Relaxed point defects in SrCaO4 (P21/c)

Each is one defect in a periodic cell, named by the atoms that it adds and removes. Nearby atoms may have rearranged, and its site needn't be the most stable one. Unless it was free, the lattice is the bulk crystal's, which may come from another functional.

One interstitial Ca atom (Ca17O64Sr16, charge +2), loosely relaxed in r2SCAN:
97
Lattice="0.1344 7.1626 -7.0821 0.1344 -7.1626 -7.0821 -12.5347 0 0.0142" pbc="T T T"
O -4.017 0.574 -13.51
Sr -1.327 0.859 -13.254
O -9.879 0.785 -13.187
O -6.915 -0.526 -11.771
O -2.185 2.598 -11.56
O -2.244 -0.996 -11.537
Sr -10.681 -0.931 -11.477
O -0.755 -0.861 -11.489
Ca -4.565 -0.557 -11.502
Sr -10.685 2.672 -11.447
O -8.004 2.442 -11.329
O -8.113 -1.221 -11.206
O -4.021 1.208 -10.022
O -4.129 -2.463 -9.896
Ca -7.676 -3.053 -9.8
Sr -1.446 -2.686 -9.78
Sr -1.452 0.916 -9.75
O -11.425 -2.763 -9.742
O -9.946 -2.613 -9.667
Ca -7.566 0.541 -9.721
O -11.378 0.847 -9.738
O -9.889 0.98 -9.688
Ca -7.555 4.117 -9.693
O -11.433 4.42 -9.686
O -5.215 0.507 -9.453
O -5.186 4.075 -9.446
O -5.256 -3.261 -9.285
O -7.336 -4.928 -8.299
O -7.021 2.296 -8.257
O -6.99 5.891 -8.222
Ca -4.155 -5.084 -8.13
O -6.955 -1.482 -8.091
O -0.668 -4.627 -7.964
O -2.114 -4.406 -8.023
Ca -4.51 -1.147 -7.984
O -0.779 -0.955 -8.001
Sr -10.801 -0.872 -7.972
O -2.254 -0.805 -8.034
Ca -4.633 2.331 -7.964
O -0.778 2.612 -7.969
O -2.266 2.763 -8.023
Ca -4.638 5.87 -7.965
O -0.834 6.19 -7.975
Sr -10.774 -4.481 -7.937
Sr -10.727 2.697 -7.929
Sr -10.732 6.252 -7.929
O -8.116 -0.592 -7.715
O -8.186 3.034 -7.665
O -8.214 6.549 -7.669
O -8.32 -4.095 -7.536
Ca -6.134 -3.595 -7.072
O -3.952 -3.084 -6.593
O -4.052 0.597 -6.478
O -4.08 4.117 -6.481
Ca -7.76 -6.038 -6.159
Sr -1.492 -2.693 -6.207
O -11.596 -2.55 -6.181
O -9.959 0.679 -6.159
Sr -1.535 0.899 -6.217
O -11.434 0.959 -6.172
Ca -7.627 1.278 -6.184
O -11.488 4.538 -6.177
Sr -1.54 4.453 -6.218
Ca -7.633 4.817 -6.182
O -11.487 -6.221 -6.148
O -5.315 -5.7 -6.059
O -10.149 -2.763 -6.119
O -10 4.388 -6.124
Ca -8.104 -2.095 -6.013
O -5.274 1.258 -5.924
O -5.245 4.855 -5.889
O -4.948 -2.246 -5.848
O -7.011 -3.921 -4.855
O -7.127 -0.549 -4.665
O -7.079 3.074 -4.702
O -2.329 -1.009 -4.462
O -0.849 -0.837 -4.467
O -0.831 2.732 -4.459
Ca -4.71 3.031 -4.455
O -0.841 -4.414 -4.403
Ca -4.67 -0.515 -4.429
O -2.32 2.617 -4.43
Sr -10.799 2.668 -4.403
Ca -4.591 -4.123 -4.348
Sr -10.906 -0.883 -4.346
O -8.257 2.321 -4.155
O -8.318 -1.208 -4.003
O -4.08 1.198 -3.06
O -4.143 -2.334 -2.912
Sr -1.6 -2.68 -2.661
Sr -1.493 0.87 -2.719
O -10.078 -2.631 -2.637
Ca -7.728 0.503 -2.634
O -11.55 0.826 -2.601
O -10.07 0.998 -2.598
O -5.271 0.538 -2.398
O -2.441 -0.684 -0.905

One interstitial Ca atom (Ca17O64Sr16, charge +1, atomic moments summing to 0.9 μB), loosely relaxed in r2SCAN:
97
Lattice="0.1344 7.1626 -7.0821 0.1344 -7.1626 -7.0821 -12.5347 0 0.0142" pbc="T T T"
O -4.002 0.588 -13.553
Sr -1.317 0.878 -13.283
O -9.891 0.742 -13.159
O -6.908 -0.547 -11.757
O -2.132 -0.911 -11.646
O -2.178 2.599 -11.573
Sr -10.671 -0.946 -11.464
O -0.652 -0.795 -11.506
Ca -4.543 -0.543 -11.543
Sr -10.675 2.663 -11.438
O -8.034 2.401 -11.266
O -8.117 -1.233 -11.203
O -3.837 -2.24 -10.144
O -4.013 1.213 -10.036
Ca -7.636 -3.079 -9.787
Sr -1.433 -2.646 -9.83
Sr -1.466 0.912 -9.758
O -11.408 -2.756 -9.738
O -9.926 -2.613 -9.656
Ca -7.554 0.508 -9.691
O -11.373 0.843 -9.729
O -9.884 0.992 -9.669
Ca -7.547 4.106 -9.683
O -11.435 4.411 -9.692
O -5.213 0.519 -9.475
O -5.174 4.063 -9.446
O -5.44 -3.423 -9.165
O -7.603 -4.967 -8.212
Ca -4.145 -5.046 -8.172
O -7.013 2.288 -8.247
O -6.982 5.877 -8.221
O -2.105 -4.36 -8.052
O -7.016 -1.465 -8.104
Ca -4.525 -1.294 -8.144
O -0.665 -4.607 -7.969
O -0.766 -0.951 -8.03
Sr -10.778 -0.86 -7.954
O -2.245 -0.794 -7.985
O -0.774 2.6 -7.978
O -2.26 2.769 -8.03
Ca -4.622 5.87 -7.977
O -0.815 6.182 -7.976
Sr -10.781 -4.447 -7.932
Ca -4.624 2.308 -7.945
Sr -10.722 2.699 -7.921
Sr -10.725 6.266 -7.928
O -8.153 -0.568 -7.672
O -8.183 3.022 -7.659
O -8.208 6.521 -7.657
O -8.428 -4.06 -7.376
Ca -6.185 -3.696 -7.098
O -4.004 -3.086 -6.534
O -4.09 0.528 -6.531
O -4.064 4.126 -6.48
O -11.482 -6.177 -6.179
Sr -1.513 -2.68 -6.224
O -11.605 -2.518 -6.199
Sr -1.562 0.893 -6.231
O -11.446 0.97 -6.168
Ca -7.593 1.273 -6.167
Sr -1.536 4.445 -6.226
O -11.479 4.544 -6.185
Ca -7.62 4.806 -6.178
Ca -7.797 -6.062 -6.107
O -5.33 -5.73 -6.096
O -9.967 0.706 -6.129
O -9.994 4.369 -6.114
O -10.161 -2.724 -6.046
Ca -8.071 -2.095 -5.985
O -5.071 -2.272 -5.858
O -5.235 1.281 -5.909
O -5.251 4.853 -5.924
O -7.039 -3.965 -4.796
O -7.08 3.069 -4.717
O -7.12 -0.536 -4.637
O -2.33 -1.016 -4.467
O -0.851 -0.833 -4.467
Ca -4.668 -0.514 -4.472
O -2.299 2.58 -4.47
O -0.811 2.75 -4.462
O -0.834 -4.396 -4.408
Ca -4.609 -4.132 -4.369
Sr -10.778 2.659 -4.39
Sr -10.899 -0.885 -4.349
Ca -4.719 3.123 -4.339
O -8.24 2.309 -4.142
O -8.312 -1.193 -3.975
O -4.059 1.176 -3.072
O -4.14 -2.347 -2.933
Sr -1.61 -2.68 -2.668
Sr -1.492 0.894 -2.724
O -10.079 -2.617 -2.613
Ca -7.701 0.516 -2.602
O -11.564 0.822 -2.616
O -10.085 0.999 -2.566
O -5.246 0.515 -2.408
O -2.42 -0.686 -0.942

One interstitial O atom (Ca16O65Sr16, charge -2), loosely relaxed in r2SCAN:
97
Lattice="0.1344 7.1626 -7.0821 0.1344 -7.1626 -7.0821 -12.5347 0 0.0142" pbc="T T T"
O -3.922 0.533 -13.584
Sr -1.329 0.826 -13.286
O -9.873 0.466 -13.195
O -6.958 -0.529 -11.762
O -2.184 -0.991 -11.656
O -0.707 -0.821 -11.48
Ca -4.587 -0.516 -11.549
Sr -10.515 2.7 -11.465
Sr -10.678 -0.925 -11.4
O -8.121 -1.277 -11.171
O -7.964 2.248 -10.945
O -3.968 -2.312 -10.111
O -4.032 1.233 -10.061
Ca -7.509 -3.093 -9.753
Sr -1.498 -2.627 -9.807
Sr -1.476 0.966 -9.773
O -11.407 -2.747 -9.661
O -11.413 0.838 -9.69
Ca -7.517 4.093 -9.661
O -11.412 4.424 -9.7
O -9.92 4.549 -9.651
O -9.911 -2.634 -9.64
Ca -7.544 0.45 -9.638
O -9.918 0.93 -9.65
O -5.108 -3.084 -9.51
O -5.173 0.479 -9.45
O -5.131 4.069 -9.421
O -6.682 -4.926 -8.663
O -7.015 -1.344 -8.199
O -2.454 -0.647 -8.17
O -6.979 2.265 -8.153
O -6.975 5.879 -8.223
O -2.231 -4.375 -8.068
O -0.983 -0.911 -8.136
O -2.266 2.835 -8.091
Ca -4.562 -4.907 -8.019
Ca -4.658 -1.305 -7.992
Ca -4.602 2.266 -7.97
Sr -10.691 2.692 -7.965
Ca -4.598 5.869 -7.974
Sr -10.735 6.255 -7.954
Sr -10.58 -4.471 -7.87
O -0.745 -4.527 -7.908
O -7.823 -4.356 -7.866
Sr -10.729 -0.864 -7.933
O -0.805 2.558 -7.904
O -0.773 6.154 -7.876
O -8.191 -0.634 -7.595
O -8.168 3.013 -7.627
O -4.088 -3.073 -6.525
O -4.082 0.513 -6.494
O -4.072 4.099 -6.486
Sr -1.606 -2.806 -6.273
O -12.146 -1.527 -6.156
Sr -1.433 0.715 -6.195
Sr -1.523 4.391 -6.222
O -11.469 4.589 -6.151
Ca -7.644 4.866 -6.165
O -11.423 -6.206 -6.134
Ca -7.81 -5.782 -6.076
O -9.234 -3.971 -6.081
O -11.033 -2.562 -6.135
Ca -7.653 -2.498 -6.144
O -10.034 0.786 -6.144
O -11.466 1.227 -6.143
Ca -7.653 1.203 -6.143
O -9.996 4.321 -6.134
O -5.256 -5.891 -5.955
O -5.258 -2.356 -5.922
O -5.259 1.239 -5.897
O -5.248 4.84 -5.916
O -7.068 -0.588 -4.68
O -7.074 3.047 -4.734
O -2.306 -1.092 -4.606
O -2.288 2.537 -4.567
O -2.315 -4.595 -4.542
O -6.976 -4.19 -4.521
Ca -4.661 -0.577 -4.465
Ca -4.684 3.02 -4.453
O -0.83 -4.403 -4.422
Ca -4.676 -4.143 -4.446
O -0.829 2.811 -4.367
Sr -10.822 -0.859 -4.342
Sr -10.77 2.698 -4.327
O -8.254 2.315 -4.162
O -8.264 -1.317 -4.13
O -0.971 -0.669 -4.07
O -4.106 -2.381 -2.968
O -4.071 1.211 -3.012
Sr -1.576 -2.632 -2.694
Ca -7.686 0.477 -2.646
O -11.565 0.843 -2.594
O -10.071 0.958 -2.606
Sr -1.59 1.04 -2.606
O -5.185 0.397 -2.426
O -2.374 -0.785 -0.981
O -8.285 -0.532 -0.578

One interstitial O atom (Ca16O65Sr16, charge -4), loosely relaxed in r2SCAN:
97
Lattice="0.1344 7.1626 -7.0821 0.1344 -7.1626 -7.0821 -12.5347 0 0.0142" pbc="T T T"
O -10.603 0.847 -13.202
Sr -1.342 0.852 -13.243
O -9.35 0.002 -13.084
O -2.118 -1.108 -11.754
O -6.922 -0.539 -11.729
Ca -4.517 -0.524 -11.559
O -2.139 2.624 -11.562
Sr -10.653 -0.968 -11.36
O -0.766 -0.598 -11.297
O -8.124 2.325 -11.234
O -8.035 -1.308 -11.084
O -0.79 2.931 -10.993
O -4.098 -2.286 -10.121
O -4.009 1.208 -10.088
O -11.374 -2.914 -9.909
Sr -1.451 -2.525 -9.803
O -11.367 0.88 -9.752
Ca -7.627 -3.07 -9.662
Ca -7.548 0.508 -9.708
O -9.875 1.001 -9.704
Ca -7.545 4.054 -9.726
O -11.387 4.477 -9.671
O -5.219 -3.062 -9.496
O -5.18 0.485 -9.487
Sr -1.471 1.154 -9.503
O -5.191 4.071 -9.525
O -10.016 -2.443 -9.439
O -2.691 -4.262 -8.778
O -6.882 5.799 -8.362
O -6.988 2.286 -8.26
O -7.065 -4.874 -8.219
O -6.954 -1.324 -8.246
O -2.513 3.027 -8.223
O -2.293 -0.816 -8.095
Ca -4.711 -4.864 -8.034
O -1.396 -4.441 -8.018
Ca -4.595 -1.327 -8.018
Ca -4.588 2.339 -8.027
Sr -10.576 2.779 -8.03
Ca -4.607 5.854 -7.998
Sr -10.825 -4.367 -7.936
O -0.817 -0.994 -7.897
O -0.808 6.229 -7.902
Sr -10.693 6.306 -7.906
Sr -10.668 -0.57 -7.772
O -8.097 -0.55 -7.655
O -8.232 -4.154 -7.604
O -8.108 3.063 -7.64
O -0.375 2.23 -7.457
O -11.905 1.419 -6.632
O -4.069 -6.584 -6.534
O -4.059 -3.091 -6.526
O -4.173 0.5 -6.548
O -4.176 4.158 -6.488
Sr -1.524 4.237 -6.361
O -12.381 -4.699 -6.285
Ca -7.613 -5.935 -6.151
Ca -7.684 -2.31 -6.163
O -11.402 -2.181 -6.158
Sr -1.695 0.733 -6.191
O -11.446 4.626 -6.183
Sr -1.304 -2.839 -6.135
O -10.022 -2.749 -6.077
Ca -7.69 1.262 -6.121
O -9.995 4.252 -6.094
Ca -7.692 4.894 -6.133
O -5.257 -2.374 -5.954
O -5.259 -5.892 -5.932
O -9.774 0.638 -5.868
O -5.287 1.29 -5.934
O -5.334 4.913 -5.886
O -7.057 -4.115 -4.714
O -7.064 -0.539 -4.689
O -2.387 2.563 -4.667
O -7.092 3.09 -4.662
Sr -10.855 2.465 -4.576
Sr -10.975 -4.467 -4.453
Ca -4.635 -4.122 -4.46
O -2.37 -0.964 -4.477
Ca -4.749 -0.542 -4.506
Ca -4.711 3.077 -4.456
O -0.88 -0.773 -4.381
Sr -10.652 -0.881 -4.291
O -0.94 2.774 -4.331
O -8.171 -1.314 -4.058
O -8.255 2.362 -4.046
O -4.29 1.201 -3.052
O -4.238 -2.273 -3.047
Sr -1.695 1.007 -2.703
O -10.022 -2.556 -2.553
Sr -1.785 -2.488 -2.608
Ca -7.72 0.503 -2.636
O -11.572 0.839 -2.621
O -10.084 0.992 -2.497
O -5.393 0.443 -2.385
O -2.417 -0.685 -0.949
O -8.156 -0.626 -0.645

One interstitial O atom (Ca16O65Sr16, charge -1, atomic moments summing to 0.9 μB), loosely relaxed in r2SCAN:
97
Lattice="0.1344 7.1626 -7.0821 0.1344 -7.1626 -7.0821 -12.5347 0 0.0142" pbc="T T T"
O -3.902 0.525 -13.588
Sr -1.337 0.859 -13.29
O -9.868 0.454 -13.198
O -6.918 -0.557 -11.746
O -2.187 -0.996 -11.607
O -0.708 -0.828 -11.483
Ca -4.54 -0.529 -11.534
Sr -10.492 2.655 -11.493
Sr -10.688 -0.94 -11.423
O -8.133 -1.244 -11.199
O -7.964 2.26 -10.999
O -4.005 -2.35 -10.059
O -4.015 1.237 -10.046
Ca -7.491 -3.001 -9.826
Sr -1.484 -2.631 -9.762
Sr -1.465 0.953 -9.764
O -11.399 4.382 -9.752
O -11.425 -2.747 -9.676
O -9.931 -2.611 -9.666
O -11.41 0.874 -9.73
O -9.916 0.932 -9.652
Ca -7.506 4.093 -9.665
Ca -7.544 0.473 -9.639
O -5.164 -3.099 -9.474
O -5.167 0.485 -9.452
O -5.127 4.079 -9.424
O -6.887 -4.959 -8.265
O -7.015 -1.334 -8.207
O -6.979 2.273 -8.171
O -6.979 5.885 -8.224
O -8.135 -4.239 -8.065
O -2.399 -0.691 -8.134
O -2.27 2.817 -8.069
Ca -4.592 -4.882 -7.986
O -2.258 -4.379 -8.044
Ca -4.653 -1.288 -7.98
O -0.925 -0.918 -8.04
Ca -4.614 2.283 -7.967
Sr -10.713 2.692 -7.956
Ca -4.603 5.876 -7.971
Sr -10.744 6.24 -7.961
Sr -10.686 -4.491 -7.912
O -0.771 -4.513 -7.918
Sr -10.75 -0.858 -7.937
O -0.795 2.589 -7.936
O -0.766 6.177 -7.918
O -8.187 -0.613 -7.608
O -8.17 3.014 -7.64
O -4.119 -3.061 -6.516
O -4.083 0.525 -6.489
O -4.069 4.107 -6.485
Sr -1.632 -2.729 -6.255
O -9.02 -4.151 -6.183
O -10.698 -2.616 -6.168
O -11.987 -1.861 -6.173
Sr -1.495 0.81 -6.21
O -11.477 1.137 -6.162
Ca -7.642 1.22 -6.151
Sr -1.513 4.418 -6.23
O -11.469 4.567 -6.155
Ca -7.648 4.849 -6.182
O -11.41 -6.182 -6.136
Ca -7.662 -5.915 -6.103
Ca -7.631 -2.42 -6.138
O -10.018 0.799 -6.143
O -9.993 4.315 -6.146
O -5.216 -5.909 -5.92
O -5.266 -2.32 -5.904
O -5.255 1.255 -5.896
O -5.244 4.845 -5.907
O -7.094 -0.563 -4.67
O -7.062 3.056 -4.734
O -2.349 -1.019 -4.555
O -2.308 -4.574 -4.522
O -0.818 -4.393 -4.454
O -6.953 -4.185 -4.538
O -2.321 2.569 -4.518
Ca -4.677 3.03 -4.451
Ca -4.658 -4.126 -4.438
Sr -10.845 -0.863 -4.365
Ca -4.697 -0.546 -4.441
Sr -10.779 2.698 -4.357
O -0.848 2.798 -4.382
O -0.934 -0.674 -4.2
O -8.276 -1.305 -4.11
O -8.218 2.325 -4.111
O -4.111 -2.346 -2.961
O -4.128 1.229 -2.964
Sr -1.566 -2.642 -2.707
O -10.044 -2.629 -2.604
Ca -7.704 0.497 -2.623
O -11.569 0.84 -2.606
O -10.076 0.95 -2.627
Sr -1.613 1 -2.616
O -5.279 0.465 -2.377
O -2.379 -0.808 -0.959
O -8.306 -0.558 -0.578

One interstitial O atom (Ca16O65Sr16, charge -3, atomic moments summing to 0.9 μB), loosely relaxed in r2SCAN:
97
Lattice="0.1344 7.1626 -7.0821 0.1344 -7.1626 -7.0821 -12.5347 0 0.0142" pbc="T T T"
O -3.979 0.526 -13.603
Sr -1.486 0.786 -13.261
O -10.778 0.884 -13.236
O -9.462 0.175 -13.113
O -2.172 -1.146 -11.784
O -6.942 -0.532 -11.741
Ca -4.55 -0.548 -11.533
Sr -10.662 -0.976 -11.386
O -0.816 -0.648 -11.321
O -8.126 2.341 -11.233
O -8.07 -1.293 -11.112
O -0.785 2.842 -11.127
O -4.047 -2.344 -10.061
O -4.02 1.198 -10.089
O -11.35 -2.919 -9.937
Sr -1.489 -2.568 -9.846
O -11.381 0.882 -9.788
Ca -7.63 -3.058 -9.662
Ca -7.57 0.515 -9.713
O -9.892 1.028 -9.726
Ca -7.546 4.073 -9.714
O -11.404 4.451 -9.696
O -5.2 -3.091 -9.454
O -5.194 0.478 -9.488
Sr -1.473 1.116 -9.512
O -5.198 4.084 -9.512
O -10.006 -2.433 -9.434
O -0.868 -4.422 -8.385
O -6.968 -1.31 -8.257
O -6.993 2.289 -8.262
O -6.906 5.833 -8.322
O -7.018 -4.855 -8.211
O -2.509 2.995 -8.229
O -2.306 -0.849 -8.052
Ca -4.617 -4.853 -8.004
O -2.29 -4.418 -8.008
Ca -4.633 -1.292 -8.002
O -0.816 -0.977 -7.96
Ca -4.6 2.335 -8.03
Sr -10.572 2.788 -8.015
Ca -4.619 5.85 -7.996
Sr -10.838 -4.337 -7.941
O -0.818 6.209 -7.924
Sr -10.691 -0.562 -7.793
O -8.111 -0.543 -7.656
O -8.209 -4.152 -7.614
O -8.108 3.068 -7.638
O -0.371 2.22 -7.488
O -11.911 1.412 -6.658
O -4.084 -3.055 -6.504
O -4.175 0.515 -6.529
O -4.17 4.144 -6.486
Sr -1.528 4.227 -6.383
O -0.076 -4.63 -6.259
Ca -7.601 -5.918 -6.156
Sr -1.462 -2.736 -6.212
Ca -7.679 -2.293 -6.161
O -11.399 -2.23 -6.196
Sr -1.717 0.807 -6.181
O -11.46 4.627 -6.207
O -10.014 -2.796 -6.081
Ca -7.693 1.263 -6.119
O -9.997 4.306 -6.099
Ca -7.677 4.884 -6.138
O -5.257 -5.884 -5.918
O -5.27 -2.326 -5.932
O -9.779 0.638 -5.882
O -5.295 1.292 -5.912
O -5.325 4.893 -5.874
O -7.063 -4.095 -4.71
O -7.06 -0.525 -4.662
O -7.099 3.096 -4.653
Sr -10.843 2.468 -4.593
O -2.317 -4.536 -4.491
O -2.374 -0.963 -4.481
Ca -4.741 -0.511 -4.471
O -2.4 2.595 -4.483
Ca -4.74 3.072 -4.461
Sr -10.91 -4.467 -4.435
Ca -4.666 -4.112 -4.446
O -0.879 -0.81 -4.449
O -0.913 2.74 -4.421
Sr -10.653 -0.896 -4.326
O -8.175 -1.297 -4.043
O -8.263 2.37 -4.041
O -4.237 -2.27 -3.038
O -4.171 1.259 -2.988
Sr -1.764 -2.57 -2.65
O -11.557 0.808 -2.654
Sr -1.621 0.912 -2.727
O -10.039 -2.591 -2.594
Ca -7.704 0.53 -2.619
O -10.081 1.02 -2.492
O -5.324 0.515 -2.375
O -2.43 -0.745 -0.997
Sr -10.825 -0.858 -0.843
O -8.197 -0.599 -0.628

One interstitial O atom (Ca16O65Sr16, charge -5, atomic moments summing to 0.9 μB), loosely relaxed in r2SCAN:
97
Lattice="0.1344 7.1626 -7.0821 0.1344 -7.1626 -7.0821 -12.5347 0 0.0142" pbc="T T T"
Sr -1.374 0.743 -13.372
O -10.518 0.849 -13.194
O -9.311 -0.057 -13.048
O -2.136 -1.107 -11.746
O -6.92 -0.535 -11.713
Ca -4.52 -0.504 -11.564
O -2.127 2.533 -11.604
Sr -10.658 -0.988 -11.37
O -0.78 -0.598 -11.305
O -8.14 2.321 -11.225
O -8.022 -1.316 -11.065
O -0.859 3.063 -10.999
O -4.11 -2.277 -10.12
O -4.013 1.208 -10.078
O -11.372 -2.928 -9.907
Sr -1.452 -2.508 -9.801
O -11.382 0.858 -9.761
Ca -7.631 -3.085 -9.66
Ca -7.554 0.509 -9.709
O -9.893 1.006 -9.688
Ca -7.535 4.05 -9.734
O -11.348 4.438 -9.71
O -5.225 -3.059 -9.49
O -5.183 0.484 -9.476
Sr -1.463 1.216 -9.542
O -5.193 4.056 -9.546
O -10.029 -2.436 -9.416
O -2.685 -4.204 -8.742
O -6.888 5.804 -8.392
O -6.98 2.275 -8.274
O -7.065 -4.877 -8.217
O -6.958 -1.327 -8.245
O -2.504 3.03 -8.216
O -2.289 -0.754 -8.148
Ca -4.7 -4.887 -8.035
O -1.37 -4.425 -8.03
Ca -4.591 -1.324 -8.016
Ca -4.582 2.35 -8.027
Sr -10.566 2.807 -8.003
Ca -4.615 5.872 -8.02
Sr -10.841 -4.386 -7.922
O -0.839 -1.029 -7.859
Sr -10.7 6.311 -7.899
Sr -10.695 -0.557 -7.768
O -8.107 -0.555 -7.658
O -0.528 6.093 -7.7
O -8.233 -4.153 -7.607
O -8.09 3.058 -7.643
O -0.36 2.235 -7.465
O -11.9 1.414 -6.644
O -4.148 -6.56 -6.511
O -4.07 -3.082 -6.533
O -4.175 0.501 -6.547
O -4.181 4.172 -6.494
Sr -1.51 4.254 -6.359
O -12.384 -4.772 -6.257
Ca -7.685 -2.311 -6.164
O -11.409 -2.219 -6.182
Sr -1.697 0.745 -6.21
O -11.331 4.555 -6.168
Ca -7.635 -5.927 -6.145
Sr -1.32 -2.898 -6.111
O -10.026 -2.775 -6.06
Ca -7.694 1.265 -6.121
Ca -7.679 4.907 -6.133
O -5.265 -2.366 -5.953
O -9.893 4.167 -6.003
O -5.317 -5.852 -5.882
O -9.779 0.614 -5.862
O -5.293 1.291 -5.941
O -5.339 4.919 -5.88
O -7.08 -4.109 -4.712
O -7.063 -0.543 -4.698
O -2.386 2.56 -4.654
O -7.098 3.091 -4.663
Sr -10.861 2.433 -4.572
Ca -4.609 -4.125 -4.462
O -2.353 -0.993 -4.527
Ca -4.737 -0.538 -4.498
Ca -4.715 3.094 -4.472
Sr -11.004 -4.497 -4.443
O -0.877 -0.729 -4.383
Sr -10.678 -0.914 -4.296
O -0.938 2.81 -4.344
O -8.172 -1.317 -4.068
O -8.248 2.35 -4.04
O -4.237 -2.29 -3.07
O -4.32 1.25 -3.09
Sr -1.727 1.035 -2.7
Ca -7.726 0.501 -2.641
O -11.565 0.833 -2.638
O -9.99 -2.564 -2.544
Sr -1.741 -2.343 -2.479
O -10.079 0.997 -2.501
O -5.408 0.476 -2.424
O -2.685 -0.501 -1.132
O -8.145 -0.622 -0.649

Sr in place of one O atom (Ca16O63Sr17, charge +2), loosely relaxed in r2SCAN:
96
Lattice="0.1344 7.1626 -7.0821 0.1344 -7.1626 -7.0821 -12.5347 0 0.0142" pbc="T T T"
O -4.612 0.341 -13.694
Sr 0.019 0.431 -13.301
O -10.24 0.893 -13.234
O -6.908 -0.496 -11.785
O -0.721 2.307 -11.78
O -2.119 -0.575 -11.728
O -0.702 -1.03 -11.48
Ca -4.626 -0.642 -11.487
Sr -10.376 -0.948 -11.356
Sr -10.521 2.717 -11.447
O -7.999 -1.289 -11.169
O -8.092 2.302 -11.148
O -3.92 -2.366 -10.061
O -3.968 1.247 -10.116
O -11.366 0.862 -9.865
Sr -1.428 -2.678 -9.777
Ca -7.543 -3.07 -9.711
O -11.379 -2.707 -9.704
Ca -7.491 0.528 -9.668
Sr -1.427 0.89 -9.734
Ca -7.561 4.097 -9.696
O -11.386 4.418 -9.676
O -5.173 -3.002 -9.556
O -9.887 -2.694 -9.637
O -9.893 0.902 -9.596
O -5.112 0.499 -9.485
O -5.149 4.096 -9.43
O -7.076 -4.897 -8.265
O -6.986 5.837 -8.256
Ca -4.844 -4.808 -8.151
O -6.944 -1.29 -8.223
O -6.974 2.322 -8.208
O -2.224 -4.348 -8.123
Sr -10.601 -4.451 -7.957
Ca -4.553 -1.286 -7.987
O -0.711 -0.958 -8.011
O -2.203 -0.845 -7.979
Ca -4.584 2.275 -7.989
O -2.214 2.739 -8.013
O -0.723 2.661 -7.957
Ca -4.65 5.837 -8.018
Sr -10.435 6.186 -8.021
Sr -10.69 -0.886 -7.906
Sr -10.704 2.647 -7.936
O -0.857 -4.808 -7.687
O -8.132 -0.561 -7.66
O -8.164 -4.109 -7.63
O -8.177 3.024 -7.649
O -3.984 -3.157 -6.552
O -4.024 0.514 -6.511
O -4.031 4.081 -6.526
O -11.466 -2.769 -6.153
O -9.979 -2.649 -6.152
Sr -1.425 -2.627 -6.217
Ca -7.599 -2.312 -6.166
O -9.977 0.838 -6.152
O -11.469 0.947 -6.158
Sr -1.505 0.896 -6.206
Ca -7.607 1.238 -6.157
O -10.035 4.393 -6.163
Sr -1.57 4.45 -6.21
Ca -7.552 4.793 -6.166
Ca -7.722 -5.905 -6.141
Sr -2.798 -5.67 -6.128
O -11.478 4.834 -6.138
O -5.151 -2.397 -5.963
O -5.312 -5.695 -5.867
O -5.216 1.228 -5.944
O -5.221 4.757 -5.928
O -7.112 -4.073 -4.672
O -7.035 -0.559 -4.698
O -7.044 3.024 -4.68
O -0.795 -0.884 -4.471
Ca -4.652 -0.551 -4.475
O -2.28 2.682 -4.497
Ca -4.655 2.996 -4.488
Sr -10.772 -0.877 -4.405
O -2.286 -0.922 -4.39
Sr -10.782 2.684 -4.397
O -0.79 2.682 -4.389
O -2.186 -4.287 -4.283
Ca -4.813 -4.039 -4.345
O -8.232 -1.258 -4.119
O -8.246 2.322 -4.12
O -4.123 1.242 -2.968
O -4.087 -2.354 -2.929
O -10.033 -2.662 -2.693
Ca -7.67 0.492 -2.665
O -10.06 0.947 -2.687
Sr -1.591 0.909 -2.659
Sr -1.523 -2.65 -2.636
O -5.308 0.483 -2.451
O -11.531 0.814 -2.416
O -0.932 -0.971 -0.975
O -2.325 -0.528 -0.59
O -8.228 -0.556 -0.545
